Relaxed structures: Ibam SiSe2(010) on F-43m TiCoSb(100)

1 cell of SiSe2(010) on 2 of TiCoSb(100), with [100] along [001]; the film is strained by −0.2% and −2.8% in the plane and +2.9% along its normal. The learned potential PET-MAD placed the film on the substrate, for up to three pairs of terminations. DFT then relaxed up to 6 Å on each side of the interface, with the rest of the substrate held and the rest of the film rigid, and the same atoms of each slab alone.

The interface (16 Co, 16 Sb, 16 Se, 8 Si and 16 Ti atoms), relaxed in r2SCAN+rVV10:
72
Lattice="4.1292 4.1292 0 -4.1292 4.1292 0 0 0 56" pbc="T T F"
Co 0.001 6.198 7.302
Sb -0.003 0.21 8.335
Sb -0.001 3.927 8.34
Ti -1.872 6.199 8.589
Ti 1.872 6.199 8.587
Co -2.065 4.131 9.93
Co 2.064 4.13 9.929
Ti 0.001 0 11.338
Ti 0.001 4.132 11.338
Sb 2.065 2.064 11.41
Sb 2.061 6.194 11.409
Co 0 2.065 12.831
Co 0 6.194 12.831
Sb 0 0 14.291
Ti -2.065 2.065 14.291
Ti 2.065 2.065 14.291
Sb 0 4.129 14.291
Co -2.065 4.129 15.751
Co 2.065 4.129 15.751
Ti 0 0 17.211
Sb -2.065 2.065 17.211
Sb 2.065 2.065 17.211
Ti 0 4.129 17.211
Co 0 2.065 18.671
Co 0 6.194 18.671
Sb 0 0 20.131
Ti -2.065 2.065 20.131
Ti 2.065 2.065 20.131
Sb 0 4.129 20.131
Co -2.065 4.129 21.591
Co 2.065 4.129 21.591
Ti 0 0 23.05
Sb -2.065 2.065 23.05
Sb 2.065 2.065 23.05
Ti 0 4.129 23.05
Co 0 2.065 24.51
Co 0 6.194 24.51
Ti -2.058 2.064 25.984
Ti 2.057 2.065 25.984
Sb 0 4.133 25.954
Sb -0.001 8.254 25.954
Co -2.065 4.129 27.42
Co 2.064 4.129 27.411
Ti -4.101 4.108 28.84
Ti -0.03 4.149 28.84
Sb -2.03 6.212 28.949
Sb 2.027 6.175 28.949
Co -0.001 2.064 30.363
Se -0.023 4.248 31.46
Se 0.021 8.137 31.46
Si -0.003 2.063 32.514
Si -2.066 4.127 32.587
Se 1.852 1.887 33.839
Se -1.857 2.237 33.841
Se 3.983 3.997 36.298
Se 0.138 4.265 36.297
Si 2.061 4.13 37.522
Si -0.004 6.194 37.51
Se 1.916 6.06 38.736
Se -1.926 6.33 38.734
Se -0.146 3.997 41.257
Se -3.991 4.265 41.257
Si -0.004 2.065 42.469
Si -2.068 4.13 42.481
Se 1.916 1.931 43.696
Se -1.926 2.2 43.694
Se 0.141 4.268 46.249
Se -0.146 8.108 46.259
Si 2.058 4.118 47.475
Si -0.007 6.184 47.476
Se 1.902 6.027 48.71
Se -1.92 6.337 48.704

The strained slab of Ibam SiSe2(010) alone (16 Se and 8 Si atoms), relaxed in r2SCAN+rVV10:
24
Lattice="4.1292 4.1292 0 -4.1292 4.1292 0 0 0 30.72" pbc="T T F"
Se -0.176 3.962 6.641
Se 0.138 0.146 6.655
Si -0.013 2.058 7.884
Si -2.078 4.124 7.882
Se 1.912 1.919 9.099
Se -1.93 2.207 9.109
Se 3.976 4.001 11.668
Se 0.131 4.269 11.667
Si 2.053 4.134 12.891
Si -0.012 6.198 12.88
Se 2.196 2.204 14.104
Se 1.908 6.064 14.106
Se 0.131 0.139 16.626
Se -0.153 4.001 16.627
Si -0.012 2.069 17.839
Si -2.076 4.134 17.851
Se 1.908 1.935 19.065
Se -1.933 2.204 19.064
Se 3.976 3.983 21.629
Se 0.134 4.272 21.618
Si 2.05 4.122 22.845
Si -0.014 6.188 22.846
Se 2.202 2.212 24.073
Se 1.895 6.032 24.079
